Relaxed point defects in ZnAl2GeN4 (I-42m)

Each is one defect in a periodic cell, named by the atoms that it adds and removes. Nearby atoms may have rearranged, and its site needn't be the most stable one. Unless it was free, the lattice is the bulk crystal's, which may come from another functional.

Fe in place of one Zn atom (Al20FeGe10N40Zn9, charge -2, atomic moments summing to 2.5 μB), loosely relaxed in r2SCAN:
80
Lattice="-4.4616 0 8.7248 -8.9233 4.4616 0 -6.6925 -6.6925 -4.3624" pbc="T T T"
N -7.901 -5.497 -3.208
N -9.976 -3.404 -3.223
Al -11.174 -4.454 -2.211
Al -6.683 -4.508 -2.221
Al -13.407 -2.2 -2.178
Al -8.922 -2.244 -2.185
Al -11.14 0.013 -2.183
N -10.115 -5.637 -1.169
N -7.733 -3.29 -1.155
N -7.74 1.13 -1.157
N -12.196 -3.263 -1.145
N -14.573 -1.172 -1.105
N -10.102 -1.183 -1.15
N -5.639 -1.194 -1.142
N -12.207 1.164 -1.137
Ge -6.769 2.309 -0.054
Zn -8.925 -4.478 -0.004
Ge -15.627 -2.229 0.022
Ge -11.147 -2.233 -0.002
Ge -6.696 -2.243 -0.006
Zn -13.388 0.002 0.012
Zn -8.925 -0.007 0
Zn -4.475 0.017 0.007
Ge -11.151 2.249 0.002
N -14.558 -3.287 1.143
N -10.105 -3.276 1.143
N -7.743 -1.193 1.145
N -10.112 1.177 1.148
N -5.665 1.204 1.11
N -5.653 -3.281 1.156
N -16.682 -1.196 1.165
N -12.2 -1.189 1.151
N -3.293 -1.189 1.153
N -7.692 3.225 1.274
Al -11.164 -4.476 2.186
Al -17.899 -2.269 2.228
Al -13.387 -2.234 2.184
Al -8.921 -2.244 2.188
Al -4.472 -2.227 2.182
Al -15.636 -0.005 2.19
Al -11.155 -0.004 2.177
Al -6.698 0.023 2.153
Al -2.209 0 2.151
Al -8.945 2.248 2.186
N -9.945 -5.445 3.166
N -16.746 -3.413 3.2
N -12.344 -3.415 3.212
N -7.865 -3.404 3.232
N -9.976 -1.053 3.214
N -14.427 -1.038 3.213
N -5.522 -1.037 3.2
N -12.339 1.043 3.211
N -7.892 1.035 3.217
N -9.982 3.417 3.239
Ge -4.461 0.007 4.338
Zn -6.694 2.234 4.331
Ge -13.374 -4.484 4.368
Ge -8.947 -4.473 4.373
Zn -15.607 -2.228 4.362
Zn -11.157 -2.242 4.359
Zn -6.68 -2.226 4.371
Ge -13.387 0.009 4.373
Ge -8.921 -0.012 4.364
Zn -11.156 2.228 4.361
N -9.969 -3.396 5.519
N -12.335 -1.058 5.501
N -16.781 -1.037 5.512
N -7.876 -1.049 5.512
N -9.971 1.038 5.511
N -5.514 1.048 5.487
N -14.409 1.067 5.524
N -12.338 3.411 5.461
Al -11.149 -0.019 6.544
Al -8.907 2.22 6.543
Al -8.911 -2.236 6.553
Al -6.671 0 6.558
Al -13.346 2.29 6.601
N -5.696 -1.206 7.557
N -7.737 1.174 7.572
Fe -13.18 4.346 8.694

Fe in place of one Zn atom (Al20FeGe10N40Zn9, charge -1, atomic moments summing to 2.7 μB), loosely relaxed in r2SCAN:
80
Lattice="-4.4616 0 8.7248 -8.9233 4.4616 0 -6.6925 -6.6925 -4.3624" pbc="T T T"
N -7.898 -5.484 -3.202
N -9.986 -3.399 -3.216
Al -11.152 -4.461 -2.183
Al -6.697 -4.472 -2.198
Al -13.394 -2.235 -2.198
Al -8.923 -2.235 -2.183
Al -11.154 0.002 -2.181
N -10.108 -5.648 -1.145
N -12.198 -3.274 -1.145
N -7.736 -3.276 -1.144
N -14.571 -1.186 -1.148
N -10.103 -1.182 -1.146
N -5.643 -1.184 -1.147
N -12.217 1.165 -1.145
N -7.733 1.178 -1.15
Zn -8.922 -4.467 -0.001
Ge -15.618 -2.235 -0.006
Ge -11.152 -2.231 0
Ge -6.69 -2.231 0
Zn -13.392 -0.008 -0.001
Zn -8.922 0.007 -0.005
Zn -4.449 -0.004 -0.001
Ge -11.158 2.231 -0.011
Ge -6.69 2.227 0.009
Fe -8.913 4.428 -0.005
N -14.567 -3.282 1.142
N -10.105 -3.276 1.146
N -5.645 -3.28 1.149
N -16.659 -1.19 1.145
N -12.203 -1.185 1.148
N -7.74 -1.183 1.144
N -10.112 1.179 1.144
N -5.627 1.167 1.146
N -3.28 -1.193 1.152
N -7.707 3.246 1.17
Al -11.147 -4.473 2.199
Al -17.858 -2.227 2.199
Al -13.385 -2.236 2.179
Al -8.921 -2.233 2.183
Al -4.464 -2.23 2.184
Al -15.62 -0.002 2.183
Al -11.154 0 2.178
Al -6.692 0.002 2.178
Al -2.217 0.005 2.161
Al -8.919 2.239 2.164
N -9.941 -5.48 3.201
N -16.797 -3.424 3.211
N -12.342 -3.413 3.213
N -7.859 -3.398 3.217
N -14.431 -1.049 3.213
N -9.974 -1.049 3.214
N -5.508 -1.044 3.218
N -12.338 1.043 3.215
N -7.879 1.042 3.216
N -9.974 3.408 3.214
Ge -13.382 -4.461 4.373
Ge -8.921 -4.46 4.355
Zn -15.626 -2.231 4.358
Zn -11.155 -2.24 4.361
Zn -6.686 -2.225 4.372
Ge -13.386 -0.002 4.364
Ge -8.923 -0.003 4.36
Ge -4.458 0.001 4.367
Zn -11.156 2.234 4.361
Zn -6.688 2.228 4.353
N -9.967 -3.411 5.51
N -12.334 -1.051 5.507
N -16.795 -1.043 5.509
N -7.879 -1.046 5.509
N -14.424 1.044 5.511
N -9.972 1.044 5.506
N -5.51 1.048 5.51
N -12.332 3.412 5.507
Al -8.919 -2.234 6.545
Al -11.153 -0.002 6.543
Al -8.921 2.229 6.542
Al -6.685 -0.004 6.557
Al -13.385 2.246 6.562
N -5.676 -1.214 7.556
N -7.739 1.189 7.576

Fe in place of one Zn atom (Al40FeGe20N80Zn19, charge +1, atomic moments summing to 4.6 μB), relaxed in r2SCAN:
160
Lattice="8.9233 4.4616 -8.7248 4.4616 -8.9233 -8.7248 -4.4616 8.9233 -8.7248" pbc="T T T"
N 7.878 3.416 -22.957
Zn 6.687 2.229 -21.807
Zn 6.692 6.693 -21.803
N 7.877 1.05 -20.666
N 5.507 3.414 -20.663
N 7.875 5.508 -20.663
N 5.505 7.877 -20.665
Al 6.694 0.001 -19.631
Al 4.463 2.227 -19.631
Al 8.924 2.232 -19.628
Al 6.691 4.46 -19.627
Al 4.46 6.69 -19.629
Al 6.695 8.916 -19.635
N 7.741 -1.183 -18.595
N 5.645 1.183 -18.596
N 10.11 1.186 -18.595
N 3.266 3.266 -18.599
N 7.74 3.277 -18.595
N 5.641 5.642 -18.594
N 5.644 10.105 -18.598
Ge 11.144 -2.22 -17.467
Zn 8.928 0 -17.452
Zn 4.462 8.914 -17.451
Zn 4.471 0.001 -17.449
Ge 2.241 2.241 -17.432
Ge 6.695 2.229 -17.45
Zn 4.461 4.457 -17.447
Ge 6.69 6.69 -17.449
N 7.74 -3.276 -16.302
N 12.231 -3.308 -16.337
N 1.154 -1.153 -16.337
N 5.645 -1.184 -16.303
N 10.12 -1.196 -16.3
N 3.28 1.183 -16.302
N 7.744 1.18 -16.304
N 1.182 3.281 -16.302
N 5.647 3.276 -16.304
N 3.279 5.645 -16.304
N 7.739 5.646 -16.304
N 5.645 7.741 -16.303
N 3.28 10.105 -16.301
Al 11.144 -4.474 -15.254
Al 4.464 -2.227 -15.266
Al 8.922 -2.233 -15.266
Al 2.241 0.014 -15.254
Al 6.695 -0.001 -15.269
Al 0.014 2.241 -15.255
Al 4.47 2.233 -15.265
Al 8.926 2.23 -15.272
Al 2.235 4.468 -15.263
Al 6.694 4.462 -15.271
Al 4.463 6.692 -15.268
Al 2.227 8.918 -15.263
Al 6.689 8.922 -15.268
Al 4.449 11.145 -15.255
N 5.507 -3.413 -14.233
N 9.977 -3.414 -14.235
N 3.408 -1.047 -14.236
N 7.878 -1.047 -14.233
N 1.047 1.046 -14.232
N 5.509 1.043 -14.234
N 9.972 1.045 -14.235
N -1.049 3.407 -14.237
N 3.418 3.414 -14.232
N 7.877 3.413 -14.236
N 1.046 5.508 -14.233
N 5.512 5.509 -14.233
N 3.416 7.877 -14.233
N 1.044 9.971 -14.232
N 5.511 9.979 -14.236
Ge 4.461 -4.461 -13.089
Ge 8.923 -4.462 -13.085
Zn 2.233 -2.23 -13.078
Zn 6.693 -2.23 -13.087
Ge 0.001 0 -13.077
Ge 4.462 0.001 -13.085
Ge 8.925 0 -13.089
Zn 2.237 2.234 -13.082
Zn 6.693 2.23 -13.096
Ge 0.002 4.459 -13.087
Ge 4.465 4.464 -13.087
Zn 2.231 6.693 -13.087
Zn 6.69 6.699 -13.092
Ge -0.003 8.922 -13.087
Ge 4.46 8.927 -13.087
N 5.51 -5.514 -11.938
N 3.419 -3.414 -11.94
N 7.876 -3.416 -11.941
N 1.049 -1.046 -11.938
N 5.51 -1.045 -11.941
N 3.417 1.049 -11.939
N 7.876 1.054 -11.939
N 1.047 3.413 -11.941
N 5.517 3.413 -11.938
N -1.047 5.506 -11.942
N 3.416 5.507 -11.941
N 7.878 5.508 -11.942
N 1.047 7.878 -11.941
N 5.51 7.88 -11.942
N -1.055 9.973 -11.937
Al 4.449 -6.682 -10.92
Al 2.229 -4.453 -10.91
Al 6.69 -4.459 -10.908
Al 4.464 -2.228 -10.905
Al 2.233 0.003 -10.902
Al 6.696 -0.001 -10.908
Al 0.001 2.23 -10.903
Al 4.46 2.235 -10.906
Al 8.937 2.221 -10.92
Al 2.23 4.461 -10.906
Al 6.683 4.475 -10.92
Al 0.006 6.689 -10.911
Al 4.456 6.697 -10.911
Al -2.221 8.91 -10.92
N 3.28 -5.643 -9.873
N 5.647 -3.278 -9.872
N 3.283 -1.179 -9.87
N 7.739 -1.183 -9.872
N 1.184 1.185 -9.87
N 5.659 1.197 -9.874
N -1.186 3.277 -9.87
N 3.279 3.279 -9.871
N 1.183 5.645 -9.87
N 5.644 5.644 -9.873
N -1.181 7.741 -9.873
N 5.615 -7.769 -9.837
N 7.77 3.308 -9.837
Zn 4.461 -4.451 -8.726
Ge 2.234 -2.228 -8.724
Ge 6.693 -2.23 -8.724
Zn 0 0.001 -8.725
Zn 4.462 0.005 -8.722
Ge 2.228 2.234 -8.725
Ge 6.683 2.221 -8.707
Zn -0.005 4.463 -8.727
Zn 4.453 4.462 -8.724
Ge -2.22 6.683 -8.743
Ge 2.231 6.693 -8.725
N 3.279 -3.278 -7.578
N 1.185 -1.183 -7.579
N 5.645 -1.182 -7.579
N 3.277 1.187 -7.579
N 1.18 3.283 -7.58
N 5.644 3.28 -7.576
N -1.196 5.659 -7.575
Al 2.236 -4.46 -6.543
Al 4.461 -2.23 -6.543
Al 2.23 0 -6.546
Al -0.002 2.233 -6.547
Al 4.454 2.229 -6.539
Al 2.229 4.464 -6.544
N 3.413 -1.046 -5.508
N 1.046 1.049 -5.511
N -1.048 3.418 -5.511
N 3.415 3.419 -5.509
Zn 2.234 -2.236 -4.367
Ge 0 0 -4.372
Zn 2.232 2.233 -4.371
N 1.046 -1.046 -3.217
Fe 0 0.001 0

Fe in place of one Zn atom (Al20FeGe10N40Zn9, charge +1, atomic moments summing to 4.6 μB), relaxed in HSE06:
80
Lattice="-4.4616 0 8.7248 -8.9233 4.4616 0 -6.6925 -6.6925 -4.3624" pbc="T T T"
N -7.843 -5.54 -3.254
N -9.954 -3.434 -3.215
Al -11.154 -4.463 -2.181
Al -6.679 -4.451 -2.166
Al -13.371 -2.221 -2.165
Al -8.92 -2.231 -2.182
Al -11.146 -0.002 -2.179
N -12.185 1.198 -1.15
N -10.109 -5.65 -1.149
N -12.198 -3.279 -1.147
N -7.736 -3.279 -1.148
N -14.572 -1.189 -1.144
N -10.11 -1.194 -1.145
N -5.651 -1.19 -1.144
N -7.737 1.188 -1.147
Zn -8.922 -4.462 -0.002
Ge -15.614 -2.231 0.005
Ge -11.152 -2.233 0
Ge -6.692 -2.234 0
Zn -13.378 0.002 0.003
Zn -8.922 -0.009 -0.001
Zn -4.47 -0.001 -0.001
Ge -11.163 2.221 0.015
Ge -6.683 2.22 -0.016
Fe -8.921 4.46 0
N -14.57 -3.273 1.146
N -10.108 -3.281 1.145
N -5.648 -3.278 1.142
N -16.662 -1.189 1.147
N -12.194 -1.19 1.142
N -7.736 -1.193 1.143
N -3.275 -1.186 1.144
N -10.108 1.187 1.145
N -5.661 1.197 1.147
N -7.767 3.307 1.109
Al -11.163 -4.451 2.168
Al -17.834 -2.243 2.167
Al -13.384 -2.226 2.179
Al -8.925 -2.231 2.18
Al -4.466 -2.235 2.182
Al -15.612 -0.003 2.18
Al -11.154 -0.005 2.184
Al -6.696 -0.005 2.18
Al -2.242 -0.013 2.194
Al -8.934 2.218 2.195
N -16.802 -3.419 3.218
N -12.34 -3.421 3.218
N -7.891 -3.434 3.214
N -14.428 -1.045 3.22
N -9.964 -1.045 3.219
N -5.506 -1.043 3.216
N -12.342 1.042 3.217
N -7.878 1.045 3.216
N -9.963 3.421 3.216
N -9.998 -5.539 3.255
Ge -13.392 -4.454 4.347
Ge -8.911 -4.454 4.38
Zn -15.606 -2.234 4.362
Zn -11.153 -2.226 4.362
Zn -6.694 -2.234 4.354
Ge -13.384 -0.001 4.361
Ge -8.923 -0.002 4.361
Ge -4.462 -0.002 4.356
Zn -11.153 2.223 4.36
Zn -6.693 2.23 4.363
N -9.965 -3.421 5.509
N -16.8 -1.048 5.509
N -12.342 -1.044 5.506
N -7.874 -1.047 5.506
N -14.43 1.046 5.507
N -9.964 1.041 5.507
N -5.499 1.04 5.509
N -12.342 3.42 5.508
Al -8.923 -2.225 6.545
Al -11.153 -0.005 6.54
Al -6.703 0.01 6.528
Al -13.374 2.218 6.527
Al -8.922 2.23 6.538
N -5.616 -1.154 7.615
N -7.735 1.185 7.58

Fe in place of one Zn atom (Al20FeGe10N40Zn9, atomic moments summing to 3.7 μB), relaxed in HSE06:
80
Lattice="-4.4616 0 8.7248 -8.9233 4.4616 0 -6.6925 -6.6925 -4.3624" pbc="T T T"
N -7.889 -5.495 -3.225
N -9.971 -3.415 -3.219
Al -11.153 -4.462 -2.182
Al -6.693 -4.461 -2.185
Al -13.384 -2.233 -2.184
Al -8.924 -2.232 -2.181
Al -11.153 -0.002 -2.179
N -10.11 -5.65 -1.145
N -12.197 -3.275 -1.145
N -7.735 -3.274 -1.146
N -14.576 -1.191 -1.15
N -10.11 -1.188 -1.143
N -5.649 -1.19 -1.144
N -12.202 1.18 -1.143
N -7.731 1.181 -1.147
Zn -8.922 -4.462 -0.001
Ge -15.616 -2.232 -0.003
Ge -11.153 -2.231 -0.001
Ge -6.692 -2.232 -0.001
Zn -13.389 -0.006 -0.002
Zn -8.92 -0.002 0
Zn -4.456 -0.004 -0.002
Ge -11.159 2.219 0.004
Ge -6.682 2.221 -0.004
N -14.572 -3.274 1.141
N -10.109 -3.273 1.144
N -5.649 -3.275 1.144
N -16.657 -1.19 1.144
N -12.197 -1.19 1.144
N -7.731 -1.189 1.146
N -3.273 -1.193 1.147
N -10.111 1.18 1.148
N -5.641 1.181 1.144
N -7.723 3.259 1.139
Al -11.153 -4.459 2.182
Al -17.845 -2.23 2.182
Al -13.386 -2.23 2.177
Al -8.92 -2.231 2.181
Al -4.462 -2.233 2.183
Al -15.615 0 2.181
Al -11.155 -0.005 2.184
Al -6.689 -0.001 2.183
Al -2.23 0 2.179
Al -8.922 2.228 2.179
N -9.956 -5.493 3.222
N -16.801 -3.422 3.214
N -12.345 -3.416 3.214
N -7.873 -3.413 3.219
N -14.428 -1.044 3.215
N -9.965 -1.046 3.218
N -5.501 -1.044 3.22
N -12.344 1.039 3.219
N -7.88 1.04 3.218
N -9.965 3.417 3.214
Ge -13.392 -4.454 4.358
Ge -8.915 -4.454 4.364
Zn -15.619 -2.23 4.359
Zn -11.154 -2.234 4.361
Zn -6.687 -2.229 4.365
Ge -13.386 -0.004 4.363
Ge -8.921 -0.004 4.362
Ge -4.459 0.001 4.363
Zn -11.154 2.23 4.361
Zn -6.691 2.228 4.362
N -9.963 -3.417 5.508
N -16.801 -1.042 5.508
N -12.342 -1.047 5.506
N -7.879 -1.046 5.509
N -14.425 1.04 5.51
N -9.965 1.04 5.504
N -5.501 1.041 5.51
N -12.342 3.418 5.51
Al -8.923 -2.232 6.546
Al -11.152 -0.005 6.54
Al -6.691 -0.002 6.545
Al -13.383 2.228 6.547
Al -8.923 2.229 6.538
N -5.659 -1.202 7.586
N -7.736 1.189 7.576
Fe -13.382 4.459 8.72

Fe in place of one Zn atom (Al20FeGe10N40Zn9, charge -1, atomic moments summing to 2.6 μB), loosely relaxed in HSE06:
80
Lattice="-4.4616 0 8.7248 -8.9233 4.4616 0 -6.6925 -6.6925 -4.3624" pbc="T T T"
N -7.916 -5.469 -3.192
N -9.976 -3.408 -3.224
Al -11.152 -4.461 -2.185
Al -6.694 -4.478 -2.2
Al -13.396 -2.23 -2.2
Al -8.926 -2.237 -2.18
Al -11.156 0.002 -2.178
N -10.109 -5.652 -1.148
N -12.194 -3.268 -1.147
N -7.73 -3.274 -1.145
N -14.573 -1.19 -1.14
N -10.11 -1.186 -1.143
N -5.647 -1.191 -1.143
N -12.208 1.176 -1.137
N -7.727 1.179 -1.144
Zn -8.924 -4.467 -0.001
Ge -15.619 -2.23 -0.003
Ge -11.153 -2.233 -0.001
Ge -6.693 -2.232 0
Zn -13.391 -0.007 -0.002
Zn -8.919 0.002 -0.001
Zn -4.45 -0.003 0
Ge -11.144 2.229 -0.002
Ge -6.688 2.236 0.002
Fe -8.915 4.442 -0.006
N -14.572 -3.276 1.139
N -10.112 -3.271 1.145
N -5.649 -3.273 1.146
N -16.657 -1.193 1.147
N -12.198 -1.191 1.145
N -7.73 -1.186 1.149
N -3.275 -1.198 1.146
N -10.111 1.173 1.149
N -5.635 1.175 1.14
N -7.693 3.232 1.176
Al -11.155 -4.474 2.195
Al -17.865 -2.23 2.196
Al -13.388 -2.233 2.178
Al -8.92 -2.236 2.182
Al -4.459 -2.231 2.183
Al -15.621 0.002 2.182
Al -11.154 -0.005 2.182
Al -6.686 0.004 2.184
Al -2.214 -0.001 2.163
Al -8.923 2.245 2.163
N -9.931 -5.465 3.184
N -16.798 -3.421 3.21
N -12.35 -3.412 3.215
N -7.867 -3.406 3.226
N -14.429 -1.042 3.214
N -9.965 -1.047 3.217
N -5.502 -1.046 3.22
N -12.344 1.035 3.219
N -7.888 1.038 3.215
N -9.967 3.414 3.224
Zn -6.692 2.231 4.35
Ge -13.383 -4.469 4.364
Ge -8.932 -4.464 4.357
Zn -15.625 -2.229 4.359
Zn -11.155 -2.24 4.36
Zn -6.685 -2.227 4.375
Ge -13.387 -0.005 4.365
Ge -8.92 -0.004 4.363
Ge -4.457 0.004 4.36
Zn -11.155 2.231 4.361
N -9.964 -3.412 5.51
N -16.798 -1.035 5.505
N -12.34 -1.049 5.508
N -7.88 -1.04 5.513
N -14.419 1.038 5.512
N -9.966 1.038 5.504
N -5.506 1.044 5.497
N -12.341 3.415 5.497
Al -8.919 -2.235 6.546
Al -11.152 -0.003 6.544
Al -8.923 2.23 6.54
Al -6.676 0.001 6.559
Al -13.381 2.244 6.562
N -5.688 -1.23 7.548
N -7.741 1.19 7.574

Fe in place of one Zn atom (Al20FeGe10N40Zn9, charge -2, atomic moments summing to 2.6 μB), loosely relaxed in HSE06:
80
Lattice="-4.4616 0 8.7248 -8.9233 4.4616 0 -6.6925 -6.6925 -4.3624" pbc="T T T"
N -7.906 -5.485 -3.208
N -9.967 -3.41 -3.229
Al -11.173 -4.455 -2.216
Al -6.683 -4.505 -2.222
Al -13.412 -2.201 -2.18
Al -8.919 -2.246 -2.184
Al -11.139 0.015 -2.177
N -10.118 -5.642 -1.175
N -12.191 -3.257 -1.152
N -7.732 1.119 -1.152
N -7.726 -3.286 -1.15
N -14.579 -1.173 -1.105
N -10.106 -1.191 -1.148
N -5.636 -1.204 -1.14
N -12.2 1.172 -1.126
Ge -6.766 2.312 -0.065
Zn -8.928 -4.481 -0.005
Ge -15.632 -2.227 0.013
Ge -11.152 -2.233 -0.006
Ge -6.697 -2.238 -0.005
Zn -13.391 0.002 0.012
Zn -8.924 -0.012 0.004
Zn -4.473 0.02 0.006
Ge -11.146 2.251 0.006
N -14.562 -3.277 1.13
N -10.114 -3.272 1.139
N -12.196 -1.193 1.147
N -7.739 -1.2 1.149
N -5.675 1.212 1.103
N -5.662 -3.276 1.156
N -16.681 -1.204 1.166
N -3.292 -1.194 1.151
N -10.118 1.175 1.151
N -7.687 3.216 1.272
Al -2.206 -0.001 2.145
Al -11.167 -4.473 2.192
Al -17.9 -2.272 2.238
Al -13.393 -2.23 2.18
Al -8.922 -2.247 2.189
Al -4.472 -2.227 2.184
Al -15.64 -0.005 2.191
Al -11.158 -0.007 2.183
Al -6.698 0.024 2.152
Al -8.946 2.249 2.189
N -9.936 -5.432 3.169
N -16.735 -3.415 3.201
N -12.353 -3.409 3.21
N -7.87 -3.406 3.241
N -9.97 -1.051 3.217
N -14.425 -1.029 3.215
N -5.521 -1.033 3.2
N -12.347 1.037 3.214
N -7.899 1.029 3.217
N -9.984 3.42 3.242
Ge -4.458 0.007 4.332
Zn -6.693 2.235 4.327
Ge -13.369 -4.483 4.362
Ge -8.945 -4.475 4.373
Zn -15.605 -2.225 4.363
Zn -11.155 -2.246 4.358
Zn -6.677 -2.225 4.377
Ge -13.387 0.009 4.374
Ge -8.919 -0.015 4.364
Zn -11.16 2.228 4.362
N -9.96 -3.401 5.516
N -12.338 -1.057 5.497
N -16.784 -1.031 5.514
N -7.876 -1.041 5.513
N -9.965 1.031 5.507
N -5.506 1.044 5.482
N -14.401 1.064 5.527
N -12.345 3.418 5.461
Al -11.146 -0.027 6.544
Al -8.903 2.224 6.536
Al -8.906 -2.237 6.553
Al -6.67 0.007 6.562
Al -13.338 2.287 6.611
N -5.707 -1.215 7.553
N -7.736 1.184 7.573
Fe -13.2 4.342 8.707

Cr in place of one Zn atom (Al20CrGe10N40Zn9, charge +4), relaxed in r2SCAN:
80
Lattice="-4.4616 0 8.7248 -8.9233 4.4616 0 -6.6925 -6.6925 -4.3624" pbc="T T T"
N -7.726 -5.655 -3.354
N -9.933 -3.457 -3.213
Al -11.157 -4.464 -2.185
Al -8.905 -2.237 -2.181
Al -11.11 0.004 -2.165
Al -6.626 -4.426 -2.128
Al -13.345 -2.17 -2.127
N -10.098 -5.647 -1.174
N -12.213 -3.286 -1.166
N -7.741 -3.309 -1.16
N -12.155 1.225 -1.154
N -14.564 -1.183 -1.124
N -10.099 -1.207 -1.148
N -5.652 -1.187 -1.135
N -7.754 1.173 -1.149
Ge -6.658 2.186 -0.075
Zn -8.924 -4.469 -0.008
Zn -13.397 -4.446 -0.015
Ge -15.617 -2.23 0.028
Ge -11.151 -2.24 -0.003
Ge -6.698 -2.244 0.003
Zn -13.367 0.013 0.028
Zn -8.922 -0.037 -0.001
Zn -4.493 -0.001 -0.004
Ge -11.194 2.192 0.08
N -7.888 3.431 1.003
N -10.108 -3.309 1.147
N -5.651 -3.293 1.143
N -12.191 -1.187 1.135
N -7.75 -1.205 1.144
N -3.297 -1.17 1.144
N -10.094 1.173 1.146
N -14.562 -3.275 1.154
N -16.689 -1.185 1.163
N -5.691 1.219 1.151
Al -11.213 -4.429 2.13
Al -17.817 -2.29 2.137
Al -13.387 -2.206 2.174
Al -8.939 -2.238 2.175
Al -4.488 -2.246 2.19
Al -2.265 -0.059 2.225
Al -15.613 -0.014 2.182
Al -11.157 -0.022 2.198
Al -6.72 -0.009 2.172
Al -8.986 2.198 2.232
N -7.914 -3.456 3.21
N -16.788 -3.406 3.223
N -12.324 -3.408 3.217
N -9.96 -1.053 3.223
N -14.432 -1.047 3.228
N -5.525 -1.043 3.202
N -12.337 1.05 3.212
N -7.876 1.069 3.204
N -9.968 3.423 3.231
N -10.113 -5.655 3.361
Ge -13.42 -4.42 4.29
Zn -6.692 -2.229 4.345
Ge -4.467 -0.004 4.33
Cr -11.152 -6.688 4.363
Ge -8.87 -4.418 4.443
Zn -15.586 -2.228 4.358
Zn -11.149 -2.207 4.367
Ge -13.378 0.003 4.361
Ge -8.922 0.003 4.358
Zn -11.155 2.2 4.359
N -9.962 -3.403 5.522
N -16.774 -1.055 5.52
N -12.341 -1.05 5.506
N -7.85 -1.044 5.51
N -9.968 1.042 5.511
N -5.503 1.047 5.485
N -14.434 1.072 5.513
N -12.339 3.42 5.49
Al -11.15 -0.024 6.531
Al -6.719 0.062 6.49
Al -13.325 2.198 6.49
Al -8.922 2.229 6.521
Al -8.912 -2.194 6.557
N -7.747 1.171 7.582
N -5.495 -1.032 7.721

Cr in place of one Zn atom (Al20CrGe10N40Zn9, atomic moments summing to 3.2 μB), loosely relaxed in r2SCAN:
80
Lattice="-4.4616 0 8.7248 -8.9233 4.4616 0 -6.6925 -6.6925 -4.3624" pbc="T T T"
N -7.86 -5.482 -3.19
N -9.973 -3.41 -3.217
Al -11.152 -4.461 -2.185
Al -6.686 -4.446 -2.161
Al -13.394 -2.236 -2.171
Al -8.923 -2.23 -2.181
Al -11.159 -0.002 -2.191
N -10.112 -1.181 -1.155
N -7.737 1.172 -1.15
N -10.104 -5.644 -1.149
N -12.201 -3.279 -1.147
N -7.739 -3.265 -1.136
N -14.569 -1.183 -1.136
N -5.638 -1.184 -1.14
N -12.199 1.18 -1.147
Zn -8.923 -4.46 -0.002
Ge -15.618 -2.235 0.007
Ge -11.156 -2.225 -0.006
Ge -6.69 -2.224 0.008
Zn -13.384 0.002 0.005
Zn -8.924 -0.006 -0.007
Zn -4.452 -0.001 0.003
Ge -11.145 2.219 -0.001
Ge -6.699 2.219 0.002
N -14.568 -3.284 1.149
N -10.106 -3.268 1.135
N -5.642 -3.277 1.149
N -16.665 -1.184 1.148
N -12.204 -1.185 1.145
N -7.74 -1.18 1.149
N -3.262 -1.185 1.145
N -10.105 1.17 1.149
N -5.639 1.178 1.147
N -7.752 3.242 1.175
Al -11.167 -4.442 2.161
Al -17.855 -2.234 2.176
Al -13.39 -2.23 2.178
Al -8.926 -2.228 2.178
Al -4.454 -2.231 2.18
Al -15.617 0 2.18
Al -11.155 -0.009 2.183
Al -6.692 0 2.183
Al -2.219 0.003 2.186
Al -8.933 2.211 2.201
N -9.985 -5.476 3.181
N -16.809 -3.418 3.219
N -12.341 -3.405 3.213
N -7.878 -3.414 3.212
N -14.437 -1.05 3.214
N -9.971 -1.051 3.22
N -5.504 -1.048 3.211
N -12.336 1.041 3.214
N -7.877 1.034 3.226
N -9.971 3.409 3.225
Ge -13.374 -4.455 4.367
Ge -8.931 -4.449 4.359
Zn -15.623 -2.233 4.36
Zn -11.155 -2.232 4.364
Zn -6.688 -2.231 4.355
Ge -13.384 -0.008 4.357
Ge -8.922 -0.009 4.37
Ge -4.458 0 4.356
Zn -11.152 2.221 4.364
Zn -6.695 2.228 4.356
N -9.968 -3.407 5.516
N -16.815 -1.052 5.503
N -12.335 -1.051 5.508
N -7.868 -1.053 5.512
N -14.433 1.037 5.496
N -9.967 1.041 5.515
N -5.507 1.049 5.498
N -12.334 3.409 5.496
Al -8.917 -2.228 6.549
Al -11.15 -0.008 6.545
Al -6.682 0.002 6.539
Al -13.372 2.214 6.525
Al -8.922 2.227 6.55
N -5.631 -1.215 7.55
N -7.728 1.183 7.583
Cr -13.366 4.447 8.698
